Relaxed structures from a DFT study of the aqueous cleavage of the Sn-N bond of Sn(OH)3-NHSn(OH)3 (a cluster model of the oxidised surface of a nitride of Sn) by H2O2 (keeping its O-O bond); 3 further explicit waters

They can include metastable forms and fragments. Learned potentials proposed many of the starting structures.

The reactants' complex (15 H, 1 N, 11 O and 2 Sn atoms, singlet), relaxed in B3LYP-D4 in a continuum of water:
29
pbc="F F F"
O 3.793 -0.694 -1.111
Sn 2.054 -0.213 -0.249
O 1.844 0.818 1.485
O 1.946 -1.957 0.889
N 0.108 -0.67 -1.016
Sn -1.685 -0.62 0.268
O -0.468 -1.779 1.699
O -2.316 -2.424 -0.403
O -2.541 0.614 -1.125
O -1.063 2.616 -1.984
O -0.234 2.89 -0.834
O -0.764 1.195 1.188
O 1.947 1.528 -1.33
O -3.094 -0.495 1.711
H 4.142 -1.521 -0.738
H 2.068 0.265 2.252
H 2.119 -2.76 0.37
H -0.088 -0.045 -1.807
H 0.519 -1.932 1.437
H -2.766 -2.329 -1.257
H -3.412 0.926 -0.832
H 0.134 -1.619 -1.408
H -0.477 -1.433 2.607
H 0.187 1.07 1.487
H -3.007 0.338 2.2
H -0.692 1.908 0.491
H 2.759 2.056 -1.272
H -1.643 1.857 -1.663
H 0.63 2.41 -1.055

The products' complex (15 H, 1 N, 11 O and 2 Sn atoms, singlet), relaxed in B3LYP-D4 in a continuum of water:
29
pbc="F F F"
O 2.838 -0.988 2.682
Sn 1.585 -0.69 1.148
O 1.647 1.059 0.139
O 2.68 -1.745 -0.202
N 0.293 0.391 2.587
Sn -1.949 0.594 -1.13
O -3.894 0.533 -1.555
O -0.783 -0.728 -2.089
O -1.513 2.085 -2.412
O -0.432 2.664 0.228
O -1.363 1.607 0.557
O 1.805 0.005 -2.425
O -0.006 -1.963 1.057
O -2.283 -1.019 0.374
H 3.631 -1.466 2.389
H 1.817 0.871 -0.813
H 2.569 -1.348 -1.086
H -0.101 -0.229 3.3
H -4.335 -0.205 -1.104
H -0.772 -1.603 -1.666
H -1 2.751 -1.923
H -0.481 0.816 2.047
H -1.39 -1.411 0.698
H 1.957 0.425 -3.284
H -2.782 -0.748 1.163
H 0.846 -0.245 -2.406
H 0.187 -2.708 0.464
H 0.796 1.142 3.069
H 0.433 2.148 0.194

An intermediate (15 H, 1 N, 11 O and 2 Sn atoms, singlet), relaxed in B3LYP-D4 in a continuum of water:
29
pbc="F F F"
O -3.8 0.421 -0.275
Sn -1.861 0.705 0.029
O -1.334 0.447 1.943
O -1.718 2.657 -0.245
N -0.628 -0.4 -1.159
Sn 0.978 -1.459 -0.453
O 1.071 -2.192 1.415
O 0.536 -3.193 -1.375
O 2.729 -1.134 -1.354
O 1.64 0.554 0.695
O 1.304 0.727 2.08
O -1.483 -2.24 2.411
O 1.084 2.746 -0.569
O 0.608 1.479 -2.882
H -4.059 -0.504 -0.128
H -1.457 -0.504 2.206
H -0.769 2.899 -0.324
H -1.192 -1.029 -1.742
H 1.402 -1.516 2.033
H 1.232 -3.857 -1.25
H 3.202 -0.386 -0.955
H 1.45 1.45 0.248
H 0.298 0.645 2.085
H -1.478 -2.541 3.332
H -0.553 -2.357 2.092
H 1.01 2.413 -1.506
H 1.739 3.46 -0.571
H 0.116 0.791 -2.359
H -0.067 1.918 -3.422

An intermediate (15 H, 1 N, 11 O and 2 Sn atoms, singlet), relaxed in B3LYP-D4 in a continuum of water:
29
pbc="F F F"
O 2.857 0.375 -1.973
Sn 1.259 -0.82 -2.14
O 2.033 -2.606 -2.553
O 0.194 -0.245 -3.71
N 0.422 -0.733 -0.311
Sn -0.42 0.952 0.445
O 0.051 1.461 2.333
O -2.026 1.824 -0.407
O -1.971 -0.345 1.355
O 2.189 2.159 -0.047
O 0.813 2.344 -0.482
O -0.979 -2.203 2.856
O 1.08 -0.665 3.68
O -2.261 0.713 -2.923
H 3.137 0.75 -2.824
H 1.428 -3.133 -3.101
H -0.689 0.103 -3.416
H -0.123 -1.573 -0.101
H 0.681 2.201 2.332
H -1.84 2.755 -0.617
H -1.615 -1.098 1.946
H -2.639 0.132 1.875
H 2.543 1.558 -0.756
H -0.173 -1.738 3.21
H -0.643 -2.944 2.328
H 1.07 -0.472 4.63
H 0.746 0.16 3.241
H -2.223 1.103 -2.014
H -2.899 -0.013 -2.855

An intermediate (15 H, 1 N, 11 O and 2 Sn atoms, singlet), relaxed in B3LYP-D4 in a continuum of water:
29
pbc="F F F"
O 2.532 -0.244 -2.95
Sn 0.922 -0.302 -1.781
O -0.24 1.024 -2.804
O 2.07 -1.869 -0.748
N 0.832 0.671 0.088
Sn -0.069 -0.24 1.94
O 1.194 0.999 2.95
O -0.861 -1.204 3.551
O 1.244 -1.803 1.623
O -2.603 1.012 0.911
O -1.546 1.259 1.873
O -1.882 2.452 -1.212
O -0.5 -1.724 -1.777
O -1.537 -1.353 0.649
H 2.411 0.402 -3.666
H 0.275 1.577 -3.414
H 1.777 -1.927 0.253
H 0.34 1.562 -0.05
H 1.136 0.828 3.903
H -1.604 -0.693 3.911
H 0.906 -2.643 1.97
H 1.789 0.922 0.363
H 3.033 -1.744 -0.764
H -1.41 3.26 -0.963
H -1.213 -1.584 -0.271
H -1.259 1.959 -1.811
H -1.197 -1.513 -2.42
H -2.222 -0.644 0.528
H -2.318 1.558 0.12

A reactant or product on its own (4 H, 5 O and 1 Sn atoms, singlet), relaxed in B3LYP-D4 in a continuum of water:
10
pbc="F F F"
O 1.969 0.782 1.109
O 0.739 1.339 0.58
Sn -0.382 -0.18 -0.172
O -2.029 0.659 -0.878
O 0.566 -1.134 -1.614
O -0.619 -1.63 1.149
H 2.608 0.98 0.399
H -2.567 1.053 -0.168
H 0.845 -0.534 -2.327
H -1.129 -1.334 1.922
